Relaxed surfaces of Hf9Ta7N24 (Pm)

Miller indices refer to the conventional cell with roughly a = 8.4 Å, b = 6.2 Å, c = 8.4 Å, beta = 90.0°. A slab's termination, or an adsorbate's site, needn't be the most stable one. Unless it was free, the lattice is the bulk crystal's, which may come from another functional.

A (001) slab with O added as an adsorbate (36 Hf, 96 N, 1 O and 28 Ta atoms), relaxed in RPBE with the first 82 atoms held:
161
Lattice="8.311 0 0 0 12.488 0 0 0 31.7816" pbc="T T F"
Hf 8.081 3.122 6.46
Hf 8.081 9.366 6.46
N 3.666 0 7.017
N 6.849 1.711 7.045
N 3.579 3.122 6.968
N 6.849 4.533 7.045
N 3.666 6.244 7.017
N 6.849 7.955 7.045
N 3.579 9.366 6.968
N 6.849 10.777 7.045
Hf 5.743 0 7.808
Hf 5.743 6.244 7.808
Ta 5.435 3.122 7.853
Ta 5.435 9.366 7.853
Ta 2.725 1.493 8.001
N 1.007 3.122 8.042
Ta 2.725 4.751 8.001
Ta 2.725 7.737 8.001
N 1.007 9.366 8.042
Ta 2.725 10.995 8.001
N 1.123 0 8.151
N 1.123 6.244 8.151
N 4.664 1.572 8.883
N 4.664 4.672 8.883
N 4.664 7.816 8.883
N 4.664 10.916 8.883
Hf 0.062 1.537 9.475
Hf 0.062 4.707 9.475
Hf 0.062 7.781 9.475
Hf 0.062 10.951 9.475
N 6.708 3.122 9.846
N 6.708 9.366 9.846
N 6.705 0 9.88
N 6.705 6.244 9.88
N 2.513 1.552 10.023
N 2.513 4.692 10.023
N 2.513 7.796 10.023
N 2.513 10.936 10.023
Hf 4.161 0 10.446
Hf 4.145 3.122 10.438
Hf 4.161 6.244 10.446
Hf 4.145 9.366 10.438
N 0.508 0 11.104
N 0.501 3.122 11.092
N 0.508 6.244 11.104
N 0.501 9.366 11.092
N 5.264 1.574 11.68
N 5.264 4.67 11.68
N 5.264 7.818 11.68
N 5.264 10.914 11.68
Ta 6.784 0 11.939
Ta 6.783 3.122 11.908
Ta 6.784 6.244 11.939
Ta 6.783 9.366 11.908
Ta 1.517 1.562 12.15
Ta 1.517 4.682 12.15
Ta 1.517 7.806 12.15
Ta 1.517 10.926 12.15
N 3.035 0 12.37
N 3.024 3.122 12.369
N 3.035 6.244 12.37
N 3.024 9.366 12.369
N 7.804 1.567 12.973
N 7.804 4.677 12.973
N 7.804 7.811 12.973
N 7.804 10.921 12.973
Hf 4.154 1.554 13.617
Hf 4.154 4.69 13.617
Hf 4.154 7.798 13.617
Hf 4.154 10.934 13.617
N 5.75 0 13.957
N 5.767 3.122 14.047
N 5.75 6.244 13.957
N 5.767 9.366 14.047
N 1.612 1.557 14.214
N 1.612 4.687 14.214
N 1.612 7.801 14.214
N 1.612 10.931 14.214
Hf 8.3 0 14.642
Hf 8.293 3.122 14.64
Hf 8.3 6.244 14.642
Hf 8.293 9.366 14.64
N 3.591 6.247 15.25
N 3.642 9.368 15.247
N 3.588 12.486 15.238
N 3.631 3.124 15.27
N 7.202 1.559 15.843
N 7.198 4.679 15.836
N 7.183 7.861 15.915
N 7.187 10.869 15.917
Ta 5.673 3.117 16.078
Hf 5.642 6.252 16.093
Ta 5.666 9.363 16.063
Hf 5.64 12.477 16.082
Ta 2.599 1.566 16.292
Ta 2.593 4.688 16.305
Ta 2.582 7.796 16.265
Ta 2.586 10.944 16.259
N 1.133 6.253 16.637
N 1.15 9.37 16.648
N 1.135 0.002 16.66
N 1.141 3.119 16.669
N 4.575 1.568 17.182
N 4.561 4.665 17.19
N 4.536 7.873 17.211
N 4.529 10.869 17.214
Hf 8.138 1.626 17.79
Hf 8.123 4.642 17.773
Hf 8.243 7.818 17.828
Hf 8.254 10.9 17.808
N 6.607 3.122 18.039
N 6.589 6.237 18.237
N 6.582 12.465 18.231
N 6.634 9.366 18.409
N 2.665 1.594 18.627
N 2.608 4.696 18.61
N 2.526 7.815 18.695
N 2.509 10.953 18.683
Hf 4.15 6.271 18.796
Hf 4.213 9.365 18.821
Hf 4.143 12.476 18.791
Hf 4.517 3.144 18.857
N 0.445 6.186 19.446
N 0.422 0.154 19.534
N 0.534 3.112 19.514
N 0.461 9.388 19.544
N 5.189 4.848 20.15
N 5.263 10.963 20.139
N 5.297 1.439 20.181
Ta 6.784 6.222 20.208
N 5.253 7.779 20.16
Ta 6.734 12.483 20.155
Ta 1.667 1.649 20.261
Ta 1.592 4.644 20.253
Ta 1.54 10.976 20.433
Ta 1.517 7.796 20.453
Ta 6.861 9.346 20.5
N 2.806 0.008 21.254
N 2.848 3.143 21.272
N 2.728 6.266 21.331
N 2.739 9.389 21.352
N 7.891 7.682 21.516
N 7.869 11.066 21.496
N 7.74 4.843 21.617
Hf 4.275 4.735 21.942
Hf 4.348 1.555 21.968
Hf 4.345 7.862 21.998
Hf 4.329 10.906 21.983
N 8.051 1.505 22.494
N 5.566 9.39 22.468
Ta 7.274 3.327 22.816
N 5.361 3.162 22.872
N 5.4 6.287 22.898
N 5.359 12.468 22.934
Hf 7.392 6.301 23.138
Hf 7.362 12.218 23.133
O 7.7 4.498 24.251
N 0.214 7.459 24.923
N 0.071 11.38 25.021
N 0.74 7.894 25.814
N 0.513 11.003 25.995

A (001) slab (36 Hf, 96 N and 28 Ta atoms), relaxed in RPBE with the first 82 atoms held:
160
Lattice="8.311 0 0 0 12.488 0 0 0 31.7816" pbc="T T F"
N 0.543 0.587 4.411
N 0.543 5.657 4.411
N 0.543 6.831 4.411
N 0.543 11.901 4.411
Hf 7.617 0 6.339
Hf 7.617 6.244 6.339
N 5.591 0 6.565
N 5.591 6.244 6.565
N 5.621 3.122 6.908
N 5.621 9.366 6.908
Hf 4.428 1.586 7.349
Hf 4.428 4.658 7.349
Hf 4.428 7.83 7.349
Hf 4.428 10.902 7.349
N 8.028 1.462 7.772
N 8.028 4.781 7.772
N 8.028 7.706 7.772
N 8.028 11.025 7.772
N 2.834 0 8.144
N 2.844 3.122 8.105
N 2.834 6.244 8.144
N 2.844 9.366 8.105
Ta 1.537 1.559 8.893
Ta 6.877 3.122 8.89
Ta 1.537 4.685 8.893
Ta 1.537 7.803 8.893
Ta 6.877 9.366 8.89
Ta 1.537 10.929 8.893
Ta 6.842 0 9.097
Ta 6.842 6.244 9.097
N 5.273 1.536 9.196
N 5.273 4.708 9.196
N 5.273 7.78 9.196
N 5.273 10.952 9.196
N 0.507 0 9.788
N 0.5 3.122 9.8
N 0.507 6.244 9.788
N 0.5 9.366 9.8
Hf 4.16 0 10.445
Hf 4.16 6.244 10.445
Hf 4.144 3.122 10.454
Hf 4.144 9.366 10.454
N 2.512 1.552 10.869
N 2.512 4.692 10.869
N 2.512 7.796 10.869
N 2.512 10.936 10.869
N 6.704 0 11.012
N 6.707 3.122 11.045
N 6.704 6.244 11.012
N 6.707 9.366 11.045
Hf 0.024 1.561 11.464
Hf 0.024 4.683 11.464
Hf 0.024 7.805 11.464
Hf 0.024 10.927 11.464
N 4.64 1.606 12.08
N 4.64 4.638 12.08
N 4.64 7.85 12.08
N 4.64 10.882 12.08
N 1.112 0 12.711
N 1.136 3.122 12.71
N 1.112 6.244 12.711
N 1.136 9.366 12.71
Ta 2.646 1.56 12.944
Ta 2.646 4.684 12.944
Ta 2.646 7.804 12.944
Ta 2.646 10.928 12.944
Hf 5.685 0 13.131
Hf 5.685 6.244 13.131
Ta 5.679 3.122 13.154
Ta 5.679 9.366 13.154
N 7.229 1.595 13.405
N 7.229 4.648 13.405
N 7.229 7.839 13.405
N 7.229 10.892 13.405
N 3.61 0 14.01
N 3.648 3.122 14.015
N 3.61 6.244 14.01
N 3.648 9.366 14.015
Hf 8.3 0 14.64
Hf 8.293 3.122 14.642
Hf 8.3 6.244 14.64
Hf 8.293 9.366 14.642
N 1.628 1.556 15.029
N 1.628 4.688 15.029
N 1.628 7.8 15.029
N 1.628 10.932 15.029
N 5.785 3.122 15.227
N 5.785 9.366 15.227
N 5.788 0 15.326
N 5.788 6.244 15.325
Hf 4.177 1.552 15.639
Hf 4.177 4.693 15.639
Hf 4.177 7.795 15.639
Hf 4.176 10.937 15.639
N 7.826 1.574 16.296
N 7.826 4.67 16.295
N 7.826 7.818 16.296
N 7.826 10.914 16.296
N 3.023 0 16.884
N 3.012 3.122 16.855
N 3.024 6.244 16.884
N 3.011 9.366 16.856
Ta 1.524 1.562 17.08
Ta 1.523 4.684 17.079
Ta 1.524 7.805 17.08
Ta 1.523 10.928 17.081
Ta 6.792 0.001 17.321
Ta 6.791 6.244 17.321
Ta 6.786 3.122 17.388
Ta 6.786 9.367 17.388
N 5.295 1.565 17.611
N 5.295 4.679 17.611
N 5.295 7.81 17.611
N 5.295 10.924 17.611
N 0.486 0.001 18.157
N 0.484 3.123 18.196
N 0.486 6.244 18.157
N 0.483 9.366 18.196
Hf 4.06 3.123 18.73
Hf 4.058 9.367 18.73
Hf 4.136 0.001 18.763
Hf 4.137 6.245 18.763
N 2.469 1.584 19.24
N 2.468 4.662 19.24
N 2.469 7.828 19.24
N 2.469 10.905 19.24
N 6.749 3.122 19.513
N 6.747 9.367 19.514
N 6.822 0.001 19.566
N 6.819 6.245 19.562
Hf 0.113 1.53 19.835
Hf 0.11 4.716 19.833
Hf 0.111 7.774 19.834
Hf 0.113 10.96 19.837
N 4.667 1.553 20.33
N 4.666 4.69 20.329
N 4.667 7.799 20.328
N 4.668 10.937 20.328
N 1.17 0.001 21.125
N 1.169 6.244 21.125
Ta 2.784 1.5 21.276
N 1.033 3.124 21.273
Ta 5.512 3.123 21.305
Ta 2.781 4.746 21.274
Ta 2.783 7.744 21.276
N 1.031 9.364 21.273
Ta 5.515 9.366 21.303
Ta 2.786 10.991 21.278
Hf 5.777 0.001 21.461
Hf 5.775 6.245 21.46
N 6.858 1.719 22.227
N 6.858 4.527 22.226
N 6.858 7.963 22.228
N 6.86 10.771 22.223
N 3.687 0.001 22.264
N 3.622 3.123 22.252
N 3.687 6.245 22.261
N 3.619 9.368 22.254
Hf 8.084 3.124 22.833
Hf 8.085 9.366 22.833
